Relaxed surfaces of Nb4NiBi2 (I4/mcm)

Miller indices refer to the conventional cell with roughly a = 10.7 Å, c = 4.9 Å. A slab's termination, or an adsorbate's site, needn't be the most stable one. Unless it was free, the lattice is the bulk crystal's, which may come from another functional.

A (110) slab (8 Bi, 16 Nb and 4 Ni atoms), relaxed in r2SCAN with the first 12 atoms held:
28
Lattice="4.8171 0 0 2.4085 7.6009 0 0 0 28.3216" pbc="T T F"
Bi 4.817 3.8 11.198
Nb 4.817 0.881 11.67
Nb 4.817 6.72 11.67
Bi 2.409 1.668 13.331
Bi 2.409 5.933 13.331
Nb 4.817 0.881 14.991
Nb 4.817 6.72 14.991
Bi 4.817 3.8 15.464
Nb 2.409 2.14 16.25
Nb 2.409 5.461 16.25
Ni 1.204 0 17.131
Ni 3.613 0 17.131
Nb 2.409 0.847 7.541
Bi 2.409 3.8 7.474
Nb 2.409 6.754 7.541
Nb 4.817 2.064 8.567
Nb 4.817 5.537 8.567
Ni 1.204 0 9.633
Ni 3.613 0 9.633
Nb 2.409 2.239 10.255
Nb 2.409 5.362 10.255
Nb 4.817 2.147 17.983
Nb 4.817 5.454 17.983
Bi 2.409 3.8 18.844
Nb 2.409 0.922 19.253
Nb 2.409 6.679 19.253
Bi 4.817 1.543 20.918
Bi 4.817 6.058 20.918
